Relaxed point defects in CdZnSn2N4 (I-4)

Each is one defect in a periodic cell, named by the atoms that it adds and removes. Nearby atoms may have rearranged, and its site needn't be the most stable one. Unless it was free, the lattice is the bulk crystal's, which may come from another functional.

N in place of one Cd atom (Cd7N33Sn16Zn8, charge +3), loosely relaxed in r2SCAN+rVV10:
64
Lattice="-9.7698 0 0 0 -9.7698 0 -4.8849 -4.8849 9.6406" pbc="T T T"
Cd -4.875 -9.742 0.023
Sn -2.279 -7.451 0.101
Sn -7.364 -2.375 0.095
Sn -2.442 -2.38 0.068
N -8.679 -8.843 0.724
N -3.642 -3.6 1.246
N -3.535 -8.508 1.307
N -6.251 -6.283 1.26
N -1.246 -6.168 1.296
N -8.521 -3.568 1.281
N -6.143 -1.297 1.304
N -1.269 -1.296 1.309
Sn -7.397 -9.856 2.367
Sn -2.398 -9.824 2.442
Zn -4.891 -7.375 2.376
Sn -7.36 -4.903 2.373
Sn -2.474 -4.874 2.384
Zn -9.822 -2.431 2.392
Zn -4.858 -2.444 2.434
Zn -9.961 -7.237 2.581
N -6.114 -8.637 3.47
N -8.65 -6.061 3.524
N -3.774 -6.069 3.48
N -10.933 -3.753 3.538
N -6.043 -3.755 3.482
N -8.675 -10.922 3.555
N -3.774 -10.882 3.602
N -10.908 -8.628 3.599
Sn -4.893 -4.897 4.74
Cd -12.157 -12.157 4.791
Sn -4.947 -9.73 4.839
Cd -7.372 -7.37 4.807
Cd -2.5 -7.328 4.824
Sn -9.794 -4.891 4.807
Cd -7.316 -2.459 4.775
Sn -9.754 -9.761 4.879
N -6.079 -5.976 6.039
N -3.698 -3.789 6.023
N -6.05 -10.953 6.143
N -10.944 -6.04 6.111
N -8.598 -3.769 6.086
N -10.901 -10.889 6.178
N -8.613 -8.645 6.192
N -3.835 -8.527 6.172
Sn -4.774 -12.23 7.144
Zn -7.485 -5.088 7.08
Zn -12.087 -4.74 7.083
Sn -9.692 -12.213 7.238
Zn -12.253 -9.701 7.208
Zn -7.296 -9.781 7.295
Sn -9.799 -7.327 7.273
Sn -5.025 -7.209 7.274
N -11.041 -13.361 8.327
N -13.364 -11.032 8.305
N -8.296 -11.206 8.411
N -11.198 -8.397 8.383
N -6.218 -8.418 8.397
N -8.49 -6.171 8.386
N -5.488 -13.719 8.71
N -13.68 -5.707 8.724
N -14.193 -14.349 9.298
Sn -12.22 -12.195 9.519
Cd -9.771 -9.818 9.612
Cd -4.898 -9.746 9.601

N in place of one Cd atom (Cd7N33Sn16Zn8, charge -1), loosely relaxed in r2SCAN+rVV10:
64
Lattice="-9.7698 0 0 0 -9.7698 0 -4.8849 -4.8849 9.6406" pbc="T T T"
Cd -4.947 -4.955 0.013
Sn -2.491 -2.4 0.035
Sn -7.249 -2.481 0.089
N -8.809 -0.491 0.189
N -8.449 -9.071 0.666
N -3.605 -8.441 1.273
N -6.324 -6.318 1.254
N -1.317 -6.166 1.262
N -8.494 -3.585 1.288
N -3.672 -3.605 1.257
N -6.111 -1.323 1.328
N -1.383 -1.34 1.335
Sn -7.308 -9.809 2.425
Sn -2.465 -9.771 2.379
Zn -4.911 -7.337 2.379
Sn -7.375 -4.934 2.399
Sn -2.487 -4.855 2.388
Zn -9.805 -2.388 2.354
Zn -4.853 -2.442 2.471
Zn -10.039 -7.169 2.592
N -8.649 -10.921 3.529
N -10.94 -8.621 3.548
N -6.049 -8.579 3.543
N -8.683 -6.069 3.546
N -3.776 -6.043 3.507
N -6.045 -3.787 3.508
N -10.927 -3.732 3.52
N -3.779 -10.849 3.598
Cd -2.442 -12.171 4.8
Sn -9.758 -9.746 4.808
Cd -2.499 -7.315 4.837
Sn -9.8 -4.854 4.823
Sn -4.891 -4.894 4.808
Cd -7.298 -2.438 4.783
Sn -4.901 -9.687 4.878
Cd -7.328 -7.304 4.855
N -10.911 -10.868 6.089
N -6.058 -10.873 6.1
N -8.627 -8.615 6.111
N -10.948 -6.016 6.102
N -6.036 -5.989 6.13
N -8.597 -3.743 6.061
N -3.744 -3.725 6.06
N -3.776 -8.525 6.217
Sn -4.953 -12.252 7.215
Sn -9.687 -12.147 7.175
Zn -12.236 -9.756 7.216
Sn -9.788 -7.317 7.233
Zn -12.162 -4.766 7.165
Zn -7.319 -9.736 7.25
Zn -7.331 -4.852 7.263
Sn -4.924 -7.206 7.354
N -6.195 -13.387 8.342
N -10.966 -13.324 8.259
N -13.389 -11.074 8.299
N -11.104 -8.476 8.345
N -8.494 -6.17 8.347
N -8.439 -11.029 8.383
N -6.206 -8.425 8.404
N -13.279 -5.851 8.571
Sn -12.241 -12.294 9.469
Cd -9.779 -14.635 9.632
Sn -7.288 -12.262 9.614
Cd -4.888 -9.772 9.613

N in place of one Cd atom (Cd7N33Sn16Zn8, charge +2, atomic moments summing to 0.7 μB), loosely relaxed in r2SCAN+rVV10:
64
Lattice="-9.7698 0 0 0 -9.7698 0 -4.8849 -4.8849 9.6406" pbc="T T T"
Sn -2.46 -7.325 0.126
N -9.853 -8.713 0.554
N -8.557 -8.661 0.776
N -3.615 -3.537 1.239
N -6.224 -1.313 1.236
N -3.602 -8.517 1.306
N -6.195 -6.279 1.258
N -1.353 -6.103 1.332
N -8.469 -3.606 1.262
N -1.374 -1.475 1.405
Sn -7.408 -9.841 2.344
Sn -2.443 -9.767 2.45
Zn -4.907 -7.366 2.423
Sn -7.327 -4.917 2.36
Sn -2.51 -4.806 2.438
Zn -9.732 -2.513 2.407
Zn -4.916 -2.424 2.372
Zn -10.022 -7.162 2.602
N -8.669 -10.933 3.519
N -3.763 -10.939 3.527
N -6.098 -8.684 3.47
N -8.638 -6.063 3.504
N -3.785 -6.028 3.52
N -6.025 -3.761 3.48
N -10.914 -8.629 3.575
N -10.921 -3.718 3.554
Cd -12.213 -12.193 4.845
Sn -9.747 -9.774 4.836
Sn -4.935 -9.812 4.806
Cd -7.331 -7.377 4.783
Cd -2.498 -7.312 4.836
Sn -9.782 -4.899 4.794
Sn -4.909 -4.872 4.806
Cd -7.295 -2.452 4.76
N -8.563 -3.782 6.049
N -6.021 -11.004 6.145
N -10.875 -10.921 6.108
N -8.592 -8.658 6.122
N -3.786 -8.648 6.051
N -10.91 -6.038 6.075
N -6.032 -6.047 6.07
N -3.722 -3.785 6.099
Zn -7.504 -5.167 6.983
Sn -9.701 -12.248 7.181
Sn -4.734 -12.2 7.248
Zn -7.289 -9.8 7.227
Zn -12.177 -9.7 7.16
Sn -9.801 -7.363 7.209
Sn -4.852 -7.305 7.246
Zn -12.234 -4.949 7.248
N -11.018 -13.392 8.271
N -8.366 -11.162 8.347
N -13.285 -10.941 8.308
N -6.177 -8.494 8.322
N -8.491 -6.184 8.341
N -11.055 -8.503 8.371
N -13.381 -6.158 8.354
N -5.542 -13.202 9.071
Sn -12.12 -12.157 9.447
Cd -9.748 -9.812 9.604
Cd -4.897 -9.776 9.64
Sn -7.333 -7.359 9.552
Sn -12.272 -7.322 9.581
Cd -9.793 -4.902 9.634

N in place of one Cd atom (Cd7N33Sn16Zn8, charge +4, atomic moments summing to 0.7 μB), loosely relaxed in r2SCAN+rVV10:
64
Lattice="-9.7698 0 0 0 -9.7698 0 -4.8849 -4.8849 9.6406" pbc="T T T"
Cd -4.885 -9.739 0.007
Sn -2.282 -7.425 0.092
Sn -7.346 -2.379 0.09
N -8.678 -8.844 0.754
N -3.536 -8.504 1.281
N -6.245 -6.273 1.258
N -1.248 -6.151 1.29
N -8.507 -3.567 1.277
N -3.626 -3.571 1.266
N -6.131 -1.295 1.298
N -1.398 -1.445 1.433
Sn -7.377 -9.854 2.369
Zn -4.893 -7.362 2.37
Sn -7.349 -4.899 2.379
Sn -2.467 -4.875 2.393
Zn -9.773 -2.476 2.436
Zn -4.875 -2.437 2.442
Sn -2.464 -9.757 2.504
Zn -9.95 -7.218 2.567
N -8.669 -10.921 3.542
N -6.094 -8.638 3.466
N -8.645 -6.052 3.522
N -3.766 -6.065 3.476
N -6.037 -3.751 3.487
N -10.935 -3.74 3.54
N -3.777 -10.895 3.609
N -10.892 -8.625 3.581
Sn -4.889 -4.896 4.739
Cd -12.168 -12.167 4.823
Cd -7.363 -7.37 4.793
Cd -2.491 -7.32 4.822
Sn -9.78 -4.881 4.804
Cd -7.309 -2.452 4.779
Sn -9.748 -9.767 4.868
Sn -4.947 -9.726 4.853
N -6.071 -5.983 6.028
N -3.707 -3.798 6.038
N -6.041 -10.959 6.142
N -10.939 -6.03 6.096
N -8.601 -3.75 6.084
N -10.901 -10.886 6.168
N -8.608 -8.641 6.17
N -3.813 -8.528 6.169
Zn -7.475 -5.071 7.053
Zn -12.075 -4.732 7.084
Sn -9.697 -12.202 7.24
Sn -4.773 -12.235 7.155
Zn -12.239 -9.703 7.208
Sn -9.804 -7.33 7.243
Zn -7.3 -9.79 7.268
Sn -5.009 -7.209 7.254
N -11.044 -13.353 8.332
N -13.362 -11.031 8.307
N -8.307 -11.181 8.412
N -11.176 -8.402 8.382
N -6.198 -8.432 8.37
N -8.498 -6.153 8.354
N -5.516 -13.712 8.728
N -13.704 -5.742 8.75
N -14.217 -14.36 9.329
Sn -12.222 -12.192 9.523
Cd -9.772 -9.82 9.617
Cd -4.883 -9.744 9.602
Sn -7.385 -7.325 9.609

N in place of one Zn atom (Cd8N33Sn16Zn7, charge +1), loosely relaxed in r2SCAN+rVV10:
64
Lattice="-9.7698 0 0 0 -9.7698 0 -4.8849 -4.8849 9.6406" pbc="T T T"
Sn -7.306 -7.333 0.017
Cd -9.681 -4.879 0.009
Sn -7.302 -2.448 0
N -8.395 -8.545 1.188
N -3.727 -8.496 1.206
N -1.283 -1.338 1.222
N -6.156 -6.166 1.275
N -8.471 -3.572 1.295
N -3.539 -3.626 1.265
N -6.121 -1.352 1.284
N -1.427 -6.612 1.723
Sn -2.557 -9.849 2.209
Sn -7.283 -9.752 2.353
Zn -4.912 -7.305 2.412
Sn -7.281 -4.863 2.429
Zn -4.847 -2.458 2.402
Zn -9.764 -2.425 2.398
Sn -2.467 -4.826 2.529
N -10.853 -7.19 2.871
N -10.917 -8.475 3.118
N -3.678 -10.92 3.533
N -8.669 -10.84 3.487
N -5.979 -8.647 3.524
N -5.97 -3.671 3.535
N -3.784 -6.014 3.576
N -8.459 -5.94 3.632
N -10.859 -3.728 3.556
Cd -12.162 -12.203 4.848
Cd -7.348 -12.18 4.768
Sn -4.859 -9.789 4.798
Sn -9.726 -9.655 4.763
Cd -7.27 -7.328 4.773
Sn -9.686 -4.895 4.811
Sn -4.927 -4.851 4.856
Cd -2.533 -7.211 4.971
N -10.885 -10.807 6.039
N -6.016 -10.918 6.072
N -3.714 -8.663 6.095
N -8.581 -8.606 6.09
N -10.87 -6.005 6.101
N -6.013 -6.037 6.141
N -8.591 -3.702 6.111
N -3.716 -3.733 6.101
Sn -4.876 -12.209 7.224
Sn -9.725 -12.138 7.186
Zn -12.188 -9.773 7.238
Zn -7.287 -9.789 7.2
Sn -9.753 -7.334 7.227
Sn -4.863 -7.345 7.242
Zn -12.184 -4.852 7.224
Zn -7.326 -4.891 7.202
N -6.162 -13.387 8.346
N -11.058 -13.267 8.274
N -13.302 -6.201 8.329
N -13.354 -11.066 8.376
N -8.393 -11.041 8.383
N -11.054 -8.485 8.354
N -6.152 -8.543 8.372
N -8.445 -6.193 8.351
Cd -9.877 -4.911 9.514
Sn -7.362 -12.336 9.609
Cd -9.759 -9.781 9.631
Sn -7.311 -7.372 9.599
Cd -14.6 -4.892 9.63

N in place of one Zn atom (Cd8N33Sn16Zn7, charge +3), loosely relaxed in r2SCAN+rVV10:
64
Lattice="-9.7698 0 0 0 -9.7698 0 -4.8849 -4.8849 9.6406" pbc="T T T"
Sn -7.439 -7.189 0.01
Cd -9.762 -4.894 0.048
Sn -7.329 -2.458 0.019
Cd -4.902 -4.892 0.063
N -3.621 -8.428 1.226
N -6.253 -6.198 1.327
N -3.501 -3.665 1.308
N -8.495 -3.577 1.298
N -6.21 -1.258 1.29
N -1.277 -1.298 1.266
N -8.938 -8.241 1.51
N -0.958 -6.697 1.474
N -10.079 -7.744 2.069
Sn -2.493 -9.77 2.287
Zn -4.925 -7.323 2.384
Zn -9.794 -2.469 2.408
Zn -4.842 -2.444 2.434
Sn -7.362 -9.805 2.483
Sn -2.403 -4.941 2.516
Sn -7.344 -4.84 2.482
N -10.693 -8.395 3.148
N -8.67 -10.952 3.549
N -3.697 -10.861 3.519
N -6.051 -8.611 3.503
N -3.757 -6.086 3.532
N -5.962 -3.687 3.536
N -10.876 -3.768 3.556
N -8.542 -5.94 3.66
Cd -12.181 -12.191 4.794
Sn -9.684 -9.713 4.805
Sn -4.884 -9.742 4.793
Cd -12.149 -7.292 4.803
Cd -7.305 -7.286 4.818
Sn -4.877 -4.882 4.827
Sn -9.718 -4.876 4.881
Cd -7.338 -2.489 4.859
N -10.923 -10.817 6.045
N -3.691 -8.601 6.035
N -6.035 -10.885 6.059
N -8.593 -8.599 6.113
N -10.91 -6.025 6.123
N -6.002 -6.014 6.133
N -3.693 -3.732 6.068
N -8.66 -3.698 6.211
Sn -4.867 -12.193 7.156
Zn -7.293 -9.759 7.215
Zn -12.206 -9.718 7.204
Sn -4.849 -7.338 7.221
Zn -12.205 -4.863 7.216
Zn -7.342 -4.919 7.216
Sn -9.816 -12.129 7.266
Sn -9.772 -7.332 7.261
N -6.143 -13.37 8.302
N -13.407 -10.994 8.312
N -11.179 -13.275 8.41
N -8.436 -11.007 8.397
N -11.068 -8.491 8.392
N -6.148 -8.504 8.377
N -13.307 -6.174 8.36
N -8.467 -6.184 8.398
Sn -7.332 -12.296 9.542
Cd -4.919 -4.96 9.524
Sn -7.314 -7.365 9.634
Cd -9.841 -4.863 9.577

N in place of one Zn atom (Cd8N33Sn16Zn7, charge -1), loosely relaxed in r2SCAN+rVV10:
64
Lattice="-9.7698 0 0 0 -9.7698 0 -4.8849 -4.8849 9.6406" pbc="T T T"
Cd -4.86 -9.754 0.022
Sn -2.488 -7.305 0.05
Cd -9.786 -4.879 0.04
Cd -4.872 -4.869 0.014
Sn -2.469 -2.409 0.031
N -1.541 -5.921 1.115
N -8.401 -8.612 1.279
N -6.194 -6.196 1.307
N -8.468 -3.563 1.278
N -3.676 -3.486 1.297
N -6.184 -1.295 1.266
N -3.575 -8.5 1.354
N -1.323 -1.264 1.35
N -9.455 -7.869 1.862
Zn -4.9 -7.353 2.432
Sn -7.297 -4.823 2.441
Sn -2.539 -4.821 2.418
Zn -9.798 -2.475 2.414
Zn -4.908 -2.398 2.431
Sn -7.285 -9.895 2.53
Sn -2.421 -9.731 2.611
N -9.875 -8.078 2.999
N -8.639 -11.022 3.587
N -3.833 -10.94 3.583
N -6.04 -8.642 3.587
N -3.773 -6.047 3.569
N -10.967 -3.716 3.553
N -5.974 -3.681 3.563
N -8.446 -5.839 3.698
Cd -2.342 -7.427 4.617
Sn -9.841 -9.749 4.702
Cd -2.49 -12.203 4.845
Cd -7.378 -7.332 4.823
Sn -9.794 -4.875 4.797
Sn -4.907 -4.89 4.846
Sn -4.908 -9.785 4.883
Cd -7.348 -2.515 4.914
N -10.964 -6.091 6.026
N -10.953 -10.892 6.093
N -8.678 -8.671 6.073
N -3.708 -8.602 6.075
N -6.053 -6.017 6.129
N -3.76 -3.758 6.144
N -6.069 -10.904 6.168
N -8.709 -3.762 6.17
Sn -9.832 -12.192 7.238
Zn -12.211 -9.753 7.214
Sn -9.789 -7.345 7.207
Sn -4.891 -7.329 7.214
Zn -12.215 -4.92 7.206
Zn -7.373 -4.887 7.229
Sn -4.912 -12.221 7.27
Zn -7.39 -9.768 7.274
N -11.116 -13.389 8.38
N -6.239 -13.35 8.39
N -13.365 -11.054 8.375
N -8.528 -11.086 8.365
N -11.089 -8.475 8.363
N -6.21 -8.43 8.361
N -13.356 -6.184 8.355
N -8.503 -6.186 8.352
Sn -12.204 -12.184 9.632
Sn -12.215 -7.322 9.637
Cd -4.976 -4.961 9.568

N in place of one Zn atom (Cd8N33Sn16Zn7, charge +2, atomic moments summing to 0.7 μB), loosely relaxed in r2SCAN+rVV10:
64
Lattice="-9.7698 0 0 0 -9.7698 0 -4.8849 -4.8849 9.6406" pbc="T T T"
Cd -9.722 -9.76 0.018
N -8.38 -8.525 1.203
N -3.715 -8.494 1.217
N -1.291 -1.332 1.231
N -6.15 -6.181 1.26
N -8.495 -3.573 1.28
N -3.55 -3.623 1.257
N -6.136 -1.355 1.283
N -1.396 -6.584 1.716
Sn -2.552 -9.841 2.231
Sn -7.245 -4.829 2.342
Sn -7.283 -9.755 2.36
Zn -4.905 -7.315 2.412
Zn -4.852 -2.462 2.392
Zn -9.768 -2.417 2.396
Sn -2.476 -4.821 2.512
N -10.774 -7.174 2.852
N -10.88 -8.468 3.129
N -3.692 -10.93 3.528
N -8.665 -10.848 3.485
N -5.978 -8.647 3.529
N -10.863 -3.729 3.541
N -5.997 -3.689 3.534
N -3.778 -6.018 3.562
N -8.368 -5.856 3.736
Cd -12.173 -12.197 4.845
Cd -7.349 -12.169 4.778
Sn -4.86 -9.797 4.802
Sn -9.719 -9.673 4.767
Cd -7.245 -7.378 4.824
Sn -4.913 -4.853 4.845
Sn -9.771 -4.86 4.862
Cd -2.551 -7.219 4.96
N -10.885 -10.816 6.035
N -6.015 -10.924 6.077
N -3.721 -8.661 6.095
N -8.591 -8.616 6.098
N -10.893 -6.031 6.111
N -6.029 -6.025 6.124
N -8.586 -3.717 6.1
N -3.718 -3.739 6.094
Sn -4.877 -12.219 7.224
Sn -9.733 -12.148 7.187
Zn -12.189 -9.773 7.228
Zn -7.291 -9.8 7.205
Sn -9.758 -7.342 7.242
Sn -4.873 -7.342 7.237
Zn -12.202 -4.862 7.23
Zn -7.329 -4.886 7.223
N -11.052 -13.293 8.27
N -13.329 -6.189 8.334
N -8.449 -6.192 8.348
N -6.163 -13.389 8.353
N -13.347 -11.077 8.361
N -8.397 -11.059 8.375
N -11.069 -8.489 8.356
N -6.165 -8.535 8.361
Cd -9.863 -4.916 9.533
Sn -7.358 -12.331 9.618
Sn -12.185 -12.227 9.635
Cd -14.561 -9.754 9.595
Cd -9.755 -9.785 9.613
Sn -7.313 -7.364 9.597
Sn -12.197 -7.324 9.63

N in place of one Sn atom (Cd8N33Sn15Zn8, charge +1), loosely relaxed in r2SCAN+rVV10:
64
Lattice="-9.7698 0 0 0 -9.7698 0 -4.8849 -4.8849 9.6406" pbc="T T T"
Cd -0.018 -9.771 0.012
Sn -2.443 -7.356 0.02
Cd -4.89 -4.908 0.029
Sn -7.367 -2.391 0.057
N -3.65 -8.525 1.211
N -1.306 -6.144 1.242
N -8.499 -8.451 1.288
N -6.198 -6.206 1.293
N -8.514 -3.565 1.32
N -3.63 -3.562 1.294
N -1.321 -1.341 1.253
N -6.304 -1.24 1.414
Zn -9.967 -2.601 2.317
Sn -2.41 -9.74 2.418
Zn -4.883 -7.358 2.388
Zn -9.813 -7.315 2.413
Sn -7.343 -4.9 2.422
Sn -2.491 -4.903 2.408
Zn -4.9 -2.404 2.432
Sn -7.439 -9.66 2.573
N -10.939 -8.533 3.41
N -3.722 -10.913 3.546
N -3.788 -6.049 3.529
N -6.053 -3.714 3.533
N -6.013 -8.593 3.59
N -8.641 -6.047 3.55
N -10.954 -3.776 3.577
N -8.859 -10.575 4.124
Cd -2.421 -7.412 4.739
Cd -12.074 -12.066 4.82
Sn -4.863 -9.778 4.82
Cd -7.384 -7.364 4.84
Sn -9.794 -4.929 4.83
Sn -4.88 -4.866 4.803
Cd -7.342 -2.479 4.839
N -9.389 -10.028 5.233
N -10.44 -10.664 5.864
N -8.778 -8.966 5.889
N -3.675 -3.705 6.042
N -6.02 -10.939 6.077
N -3.744 -8.624 6.109
N -10.944 -6.087 6.084
N -6.057 -6.018 6.076
N -8.63 -3.777 6.092
Sn -9.868 -7.481 7.149
Sn -9.687 -12.195 7.221
Sn -4.869 -12.248 7.211
Sn -4.889 -7.297 7.211
Zn -12.208 -4.894 7.191
Zn -7.353 -4.923 7.233
Zn -7.238 -9.861 7.26
Zn -12.298 -9.655 7.312
N -6.203 -13.375 8.34
N -11.068 -13.317 8.28
N -13.315 -11.077 8.32
N -6.218 -8.467 8.303
N -8.551 -6.293 8.262
N -8.434 -11.047 8.372
N -11.121 -8.489 8.432
N -13.35 -6.159 8.352
Sn -12.198 -12.232 9.635
Cd -4.887 -9.766 9.598
Sn -7.379 -7.353 9.606
Cd -9.837 -4.946 9.603

N in place of one Sn atom (Cd8N33Sn15Zn8, charge -1), loosely relaxed in r2SCAN+rVV10:
64
Lattice="-9.7698 0 0 0 -9.7698 0 -4.8849 -4.8849 9.6406" pbc="T T T"
Cd -0.023 -9.769 0.019
Cd -4.902 -4.889 0.009
Sn -2.428 -7.367 0.052
Sn -7.384 -2.405 0.087
N -8.47 -8.43 1.221
N -1.348 -1.338 1.218
N -3.621 -8.514 1.26
N -6.182 -6.197 1.288
N -1.281 -6.154 1.256
N -8.517 -3.64 1.275
N -3.617 -3.58 1.28
N -6.163 -1.262 1.275
Sn -7.427 -9.782 2.427
Sn -2.36 -9.751 2.441
Zn -9.784 -7.371 2.415
Zn -4.894 -7.361 2.401
Sn -7.34 -4.896 2.428
Sn -2.457 -4.888 2.403
Zn -9.8 -2.416 2.391
Zn -4.9 -2.419 2.414
N -8.724 -10.933 3.404
N -10.866 -8.6 3.465
N -6.061 -8.636 3.539
N -3.762 -6.044 3.523
N -10.925 -3.732 3.547
N -6.049 -3.716 3.538
N -3.711 -10.913 3.561
N -8.634 -6.064 3.569
Cd -7.456 -12.083 4.721
Cd -12.153 -7.422 4.721
Cd -12.125 -12.133 4.81
Sn -4.893 -9.77 4.798
Cd -7.432 -7.464 4.83
Sn -9.786 -4.897 4.808
Sn -4.905 -4.887 4.783
N -9.394 -10.057 5.864
N -6.078 -6.057 6.047
N -3.72 -3.723 6.047
N -6.036 -10.933 6.07
N -8.952 -8.845 6.086
N -3.76 -8.612 6.083
N -10.998 -5.993 6.068
N -8.604 -3.754 6.062
N -10.576 -10.532 6.26
Sn -9.689 -12.258 7.246
Sn -4.889 -12.233 7.197
Zn -12.233 -9.653 7.242
Sn -9.957 -7.331 7.226
Sn -4.899 -7.31 7.205
Zn -12.253 -4.873 7.21
Zn -7.333 -4.908 7.191
Zn -7.203 -9.916 7.336
N -8.519 -6.236 8.249
N -6.206 -13.367 8.335
N -11.085 -13.332 8.302
N -13.317 -11.058 8.27
N -6.229 -8.47 8.311
N -8.443 -11.092 8.409
N -13.372 -6.176 8.359
N -11.149 -8.448 8.459
Sn -12.206 -12.185 9.612
Cd -4.879 -9.779 9.585
Sn -7.392 -7.336 9.599
Cd -9.778 -4.901 9.601

N in place of one Sn atom (Cd8N33Sn15Zn8, charge -3), loosely relaxed in r2SCAN+rVV10:
64
Lattice="-9.7698 0 0 0 -9.7698 0 -4.8849 -4.8849 9.6406" pbc="T T T"
Cd -5.017 -4.692 0.01
Cd -9.735 -0.058 0.013
Sn -7.325 -7.285 0.051
Sn -2.485 -7.322 0.061
Cd -9.756 -4.852 0.079
Sn -7.11 -2.621 0.112
N -3.632 -8.461 1.326
N -8.508 -8.424 1.299
N -6.194 -6.157 1.332
N -1.303 -6.191 1.326
N -3.575 -3.547 1.301
N -1.297 -1.301 1.307
N -8.491 -3.589 1.388
N -6.172 -1.252 1.386
Sn -2.462 -9.778 2.413
Sn -7.341 -9.719 2.441
Zn -4.897 -7.304 2.427
Sn -2.442 -4.856 2.436
Zn -9.786 -2.435 2.372
Zn -4.884 -2.421 2.45
Zn -9.789 -7.323 2.484
Sn -7.356 -4.893 2.507
N -8.639 -10.953 3.464
N -3.78 -6.005 3.523
N -10.881 -3.701 3.505
N -3.754 -10.898 3.595
N -10.917 -8.662 3.572
N -6.05 -8.542 3.565
N -8.657 -6.037 3.634
N -6.015 -3.743 3.602
Cd -7.343 -12.168 4.817
Sn -9.716 -9.819 4.809
Sn -4.96 -9.745 4.819
Cd -12.192 -7.306 4.82
Cd -2.47 -2.53 4.8
Sn -9.829 -4.871 4.901
Sn -4.852 -4.888 4.877
Cd -7.401 -7.296 5.014
N -8.39 -8.915 5.967
N -11.21 -5.788 5.964
N -10.91 -10.999 6.05
N -6.016 -10.924 6.133
N -3.759 -8.648 6.085
N -8.596 -3.711 6.129
N -5.957 -6.024 6.183
N -3.771 -3.721 6.184
Zn -12.334 -9.972 6.985
N -10.078 -7.735 6.967
Sn -9.763 -12.217 7.279
Sn -4.897 -12.189 7.284
Zn -7.32 -9.783 7.295
Sn -4.823 -7.351 7.314
Zn -12.215 -4.908 7.325
Zn -7.322 -4.891 7.281
N -10.891 -8.442 7.358
N -11.094 -13.316 8.421
N -6.172 -13.308 8.437
N -13.333 -11.013 8.386
N -6.17 -8.487 8.415
N -8.379 -6.043 8.401
N -8.546 -11.013 8.471
N -13.247 -6.302 8.493
Sn -7.375 -7.264 9.6
Cd -9.792 -4.974 9.581

N in place of one Sn atom (Cd8N33Sn15Zn8, charge +2, atomic moments summing to 0.7 μB), loosely relaxed in r2SCAN+rVV10:
64
Lattice="-9.7698 0 0 0 -9.7698 0 -4.8849 -4.8849 9.6406" pbc="T T T"
Sn -2.436 -7.354 0.008
Cd -4.893 -4.911 0.029
Sn -7.363 -2.392 0.066
N -3.641 -8.518 1.218
N -1.307 -1.352 1.237
N -8.495 -8.462 1.282
N -6.196 -6.214 1.292
N -1.312 -6.155 1.258
N -8.504 -3.579 1.318
N -3.628 -3.565 1.292
N -6.294 -1.243 1.423
Zn -9.976 -2.645 2.28
Sn -2.47 -9.815 2.356
Zn -4.886 -7.355 2.393
Zn -9.756 -7.273 2.367
Sn -7.331 -4.906 2.427
Sn -2.496 -4.898 2.415
Zn -4.901 -2.42 2.439
Sn -7.42 -9.655 2.571
N -11.02 -8.459 3.298
N -3.782 -6.057 3.532
N -6.048 -3.719 3.539
N -3.72 -10.926 3.565
N -6.005 -8.59 3.595
N -8.632 -6.05 3.558
N -10.953 -3.773 3.575
N -8.9 -10.518 4.124
Cd -12.06 -12.074 4.839
Sn -4.87 -9.783 4.829
Cd -2.449 -7.388 4.782
Sn -9.789 -4.924 4.828
Sn -4.876 -4.871 4.811
Cd -7.35 -2.475 4.83
Cd -7.372 -7.362 4.853
N -9.389 -10.005 5.264
N -10.439 -10.649 5.895
N -8.791 -8.934 5.906
N -3.668 -3.709 6.044
N -6.035 -10.943 6.073
N -3.739 -8.637 6.113
N -10.934 -6.088 6.08
N -6.049 -6.021 6.085
N -8.628 -3.769 6.087
Sn -4.872 -12.252 7.202
Sn -9.684 -12.195 7.226
Sn -9.871 -7.469 7.175
Sn -4.883 -7.302 7.217
Zn -12.203 -4.896 7.19
Zn -7.348 -4.921 7.228
Zn -7.239 -9.858 7.264
Zn -12.302 -9.66 7.332
N -6.2 -13.377 8.337
N -11.065 -13.318 8.281
N -13.325 -11.086 8.32
N -6.21 -8.475 8.307
N -8.545 -6.281 8.268
N -8.434 -11.047 8.375
N -11.124 -8.489 8.441
N -13.34 -6.166 8.352
Sn -12.197 -12.232 9.63
Cd -4.884 -9.776 9.599
Sn -7.382 -7.365 9.594
Cd -9.843 -4.946 9.601
Cd -4.893 -4.89 9.633

N in place of one Sn atom (Cd8N33Sn15Zn8, charge -2, atomic moments summing to 0.7 μB), loosely relaxed in r2SCAN+rVV10:
64
Lattice="-9.7698 0 0 0 -9.7698 0 -4.8849 -4.8849 9.6406" pbc="T T T"
Cd -9.744 -0.054 0.027
Sn -7.32 -7.295 0.055
Sn -2.484 -7.316 0.063
Cd -9.753 -4.853 0.082
Sn -7.108 -2.622 0.09
N -3.628 -8.459 1.331
N -8.499 -8.433 1.308
N -6.176 -6.155 1.319
N -1.297 -6.192 1.332
N -3.585 -3.555 1.301
N -1.295 -1.312 1.324
N -8.485 -3.581 1.387
N -6.172 -1.266 1.38
Sn -2.462 -9.78 2.416
Sn -7.331 -9.731 2.438
Zn -4.897 -7.305 2.428
Sn -2.448 -4.859 2.425
Zn -9.777 -2.435 2.397
Zn -4.882 -2.429 2.45
Zn -9.78 -7.326 2.472
Sn -7.338 -4.892 2.483
N -8.62 -10.947 3.504
N -3.773 -6 3.538
N -10.896 -3.718 3.535
N -3.759 -10.901 3.594
N -10.911 -8.656 3.572
N -6.05 -8.554 3.576
N -8.641 -6.04 3.625
N -6.014 -3.746 3.603
Cd -7.329 -12.19 4.835
Sn -9.732 -9.821 4.807
Sn -4.953 -9.753 4.828
Cd -2.469 -7.34 4.78
Cd -2.474 -2.504 4.809
Sn -9.779 -4.851 4.869
Sn -4.861 -4.886 4.882
Cd -7.362 -7.289 4.984
N -11.224 -5.781 5.938
N -8.433 -8.848 6
N -10.904 -10.991 6.065
N -6.035 -10.913 6.147
N -3.756 -8.65 6.097
N -8.596 -3.729 6.146
N -5.959 -6.027 6.188
N -3.754 -3.731 6.186
N -10.094 -7.694 6.813
Zn -12.328 -9.967 7.019
Sn -9.764 -12.22 7.287
Sn -4.902 -12.194 7.292
Zn -7.332 -9.77 7.322
N -10.886 -8.383 7.286
Sn -4.829 -7.353 7.321
Zn -7.323 -4.915 7.311
Zn -12.236 -4.897 7.359
N -11.089 -13.33 8.421
N -6.178 -13.317 8.44
N -13.335 -11.025 8.394
N -6.168 -8.486 8.423
N -8.41 -6.092 8.385
N -8.548 -11.013 8.468
N -13.25 -6.296 8.494
Cd -9.917 -9.556 9.614
Sn -7.377 -7.268 9.609
Cd -9.776 -4.976 9.592
